Relaxed structures from a DFT study of the etch step *OH + *OH → *O + H2O(g) (H2O forming from OH and a neighbouring OH; once the site has reacted with 2 HF) on bare rutile TiO2(110)

They can include metastable forms and reference structures, such as a clean host or a free molecule. Learned potentials proposed many of the starting structures, and made any amorphous part.

A slab (F2H12O77Ti36), relaxed in r2SCAN+rVV10 with the first 54 atoms held:
127
Lattice="10.9719 0 0 3.3121 10.4601 0 0 0 25" pbc="T T F"
H 0.69 0.5 6
H 3.07 2.25 6
H 5.45 3.99 6
H 7.84 5.73 6
H 10.22 7.48 6
H 12.6 9.22 6
H 6.2 1.51 6.43
O 2.48 1.58 6.39
O 4.86 3.33 6.39
H 8.58 3.25 6.43
H 10.96 5 6.43
O 7.25 5.07 6.39
H 2.37 6.74 6.43
O 9.63 6.81 6.39
H 4.75 8.48 6.43
O 12.01 8.56 6.39
H 7.13 10.23 6.43
O 3.42 10.3 6.39
O 6.68 0.87 7
O 9.06 2.62 7
O 11.44 4.36 7
O 2.85 6.1 7
O 5.23 7.85 7
O 7.61 9.59 7
Ti 0 0 8.27
Ti 5.49 0 8.27
O 9.03 0.15 8.27
O 4.32 1.59 8.27
Ti 2.38 1.74 8.27
Ti 7.87 1.74 8.27
O 11.41 1.9 8.27
O 6.7 3.33 8.27
Ti 4.76 3.49 8.27
Ti 10.25 3.49 8.27
O 2.82 3.64 8.27
O 9.08 5.08 8.27
Ti 1.66 5.23 8.27
Ti 7.14 5.23 8.27
O 5.2 5.38 8.27
O 11.46 6.82 8.27
Ti 4.04 6.97 8.27
Ti 9.52 6.97 8.27
O 7.58 7.13 8.27
O 2.87 8.56 8.27
Ti 6.42 8.72 8.27
Ti 11.9 8.72 8.27
O 9.96 8.87 8.27
O 5.25 10.31 8.27
O 6.68 0.87 9.54
O 9.06 2.62 9.54
O 11.44 4.36 9.54
O 2.85 6.1 9.54
O 5.23 7.85 9.54
O 7.61 9.59 9.54
O 2.403 1.73 10.306
O 4.784 3.476 10.295
O 7.172 5.233 10.297
O 9.54 6.968 10.314
O 11.909 8.702 10.299
O 3.333 10.448 10.294
Ti 6.009 4.38 11.417
Ti 13.08 9.548 11.417
O 8.643 0.706 11.541
Ti 1.203 0.856 11.468
O 11.018 2.433 11.531
Ti 3.605 2.607 11.467
O 2.44 4.186 11.532
O 4.806 5.929 11.541
O 4.743 1.036 11.562
Ti 9.07 2.605 11.583
O 7.133 2.776 11.552
O 9.5 4.502 11.559
Ti 2.86 6.092 11.587
Ti 8.416 6.135 11.577
O 11.9 6.258 11.559
O 7.179 7.679 11.565
Ti 10.67 7.796 11.576
O 3.286 7.994 11.552
O 9.571 9.429 11.566
O 5.668 9.748 11.564
Ti 6.695 0.86 11.684
Ti 11.458 4.345 11.689
Ti 5.247 7.834 11.681
Ti 7.622 9.579 11.679
O 2.39 1.746 12.841
O 4.777 3.481 12.837
O 7.141 5.215 12.83
O 9.542 6.965 12.845
O 11.934 8.725 12.83
O 3.328 10.455 12.837
O 6.702 0.879 13.537
O 9.098 2.601 13.523
O 11.471 4.327 13.511
O 2.861 6.068 13.523
O 5.225 7.832 13.536
O 7.614 9.595 13.534
Ti 2.386 1.753 14.636
Ti 4.79 3.475 14.624
Ti 7.167 5.232 14.621
Ti 11.911 8.704 14.62
Ti 3.329 10.441 14.624
O 6.686 3.356 14.948
Ti 10.157 3.399 14.866
O 9.069 5.069 14.909
Ti 1.782 5.3 14.869
O 11.49 6.842 14.909
O 7.596 7.064 14.918
O 2.871 8.597 14.947
O 10.033 8.848 14.919
O 9.078 0.104 14.956
O 4.301 1.625 14.96
Ti 7.845 1.702 15.014
O 11.454 1.865 14.96
O 2.852 3.601 14.961
O 5.248 5.334 14.956
Ti 4.1 6.992 15.012
Ti 6.445 8.722 15.004
O 5.24 10.348 14.961
Ti 8.802 10.444 15.004
Ti 9.545 6.959 15.114
O 9.08 2.611 16.048
F 11.442 4.368 16.041
O 2.859 6.089 16.048
O 6.681 0.858 16.087
O 5.254 7.848 16.086
O 7.638 9.561 16.076
F 9.55 6.951 16.868

A slab (F2H12O77Ti36), relaxed in r2SCAN+rVV10 with the first 54 atoms held:
127
Lattice="10.9719 0 0 3.3121 10.4601 0 0 0 25" pbc="T T F"
H 0.693 0.504 6
H 3.074 2.247 6
H 5.455 3.991 6
H 7.835 5.734 6
H 10.216 7.477 6
H 12.597 9.221 6
H 6.201 1.511 6.433
O 2.484 1.582 6.391
O 4.865 3.325 6.391
H 8.581 3.255 6.433
H 10.962 4.998 6.433
O 7.245 5.068 6.391
H 2.371 6.741 6.433
O 9.626 6.812 6.391
H 4.751 8.485 6.433
O 12.007 8.555 6.391
H 7.132 10.228 6.433
O 3.415 10.299 6.391
O 6.676 0.872 7.001
O 9.057 2.615 7.001
O 11.438 4.358 7.001
O 2.846 6.102 7.001
O 5.227 7.845 7.001
O 7.608 9.588 7.001
Ti 0 0 8.27
Ti 5.486 0 8.27
O 9.032 0.152 8.27
O 4.321 1.591 8.27
Ti 2.381 1.743 8.27
Ti 7.867 1.743 8.27
O 11.413 1.895 8.27
O 6.701 3.335 8.27
Ti 4.761 3.487 8.27
Ti 10.247 3.487 8.27
O 2.821 3.639 8.27
O 9.082 5.078 8.27
Ti 1.656 5.23 8.27
Ti 7.142 5.23 8.27
O 5.202 5.382 8.27
O 11.463 6.821 8.27
Ti 4.037 6.973 8.27
Ti 9.523 6.973 8.27
O 7.583 7.125 8.27
O 2.871 8.565 8.27
Ti 6.417 8.717 8.27
Ti 11.903 8.717 8.27
O 9.963 8.869 8.27
O 5.252 10.308 8.27
O 6.676 0.872 9.538
O 9.057 2.615 9.538
O 11.438 4.358 9.538
O 2.846 6.102 9.538
O 5.227 7.845 9.538
O 7.608 9.588 9.538
O 2.393 1.736 10.295
O 4.8 3.478 10.288
O 7.189 5.228 10.316
O 9.524 6.942 10.316
O 11.91 8.703 10.289
O 3.329 10.457 10.297
Ti 3.638 2.629 11.429
Ti 13.092 9.521 11.429
O 8.631 0.704 11.548
Ti 1.225 0.842 11.47
Ti 6.694 0.847 11.483
O 4.749 1.029 11.529
O 2.426 4.184 11.517
Ti 6.062 4.42 11.508
Ti 11.464 4.357 11.486
O 11.893 6.241 11.537
Ti 10.642 7.763 11.511
O 9.565 9.43 11.529
O 11.017 2.447 11.553
O 7.137 2.748 11.576
O 9.524 4.486 11.604
O 4.802 5.937 11.553
O 7.184 7.689 11.586
O 3.288 7.998 11.555
O 5.673 9.751 11.556
Ti 9.08 2.598 11.696
Ti 2.869 6.082 11.702
Ti 8.344 6.103 11.723
Ti 5.249 7.825 11.679
Ti 7.625 9.58 11.709
O 0.01 0.004 12.833
O 2.393 1.74 12.84
O 4.756 3.462 12.82
O 11.93 8.731 12.822
O 7.136 5.204 12.855
O 9.571 6.974 12.861
O 6.621 0.794 13.478
O 11.56 4.383 13.476
O 2.869 6.088 13.546
O 5.221 7.856 13.534
O 9.09 2.569 13.617
O 7.612 9.605 13.551
Ti 10.97 0.02 14.622
Ti 2.401 1.731 14.632
Ti 4.787 3.485 14.606
Ti 10.461 3.639 14.65
Ti 11.915 8.702 14.609
Ti 7.677 1.581 14.659
O 6.706 3.284 14.875
O 9.095 5.017 14.852
O 5.205 5.303 14.901
O 11.525 6.877 14.896
O 7.627 7.08 14.863
O 10.023 8.848 14.922
O 9.064 0.171 14.951
O 4.285 1.598 14.961
O 11.409 1.89 14.953
O 2.876 3.595 14.966
Ti 7.171 5.203 15.041
Ti 1.752 5.264 15.047
Ti 4.068 6.986 15.009
O 2.86 8.625 14.962
Ti 6.425 8.67 15.003
O 5.221 10.356 14.972
Ti 9.555 6.969 15.063
Ti 8.742 10.403 15.053
O 6.707 0.877 16.001
O 11.425 4.359 15.99
O 2.895 6.123 16.119
O 5.26 7.813 16.084
O 7.601 9.533 16.115
F 7.168 5.156 16.8
F 9.57 6.911 16.814
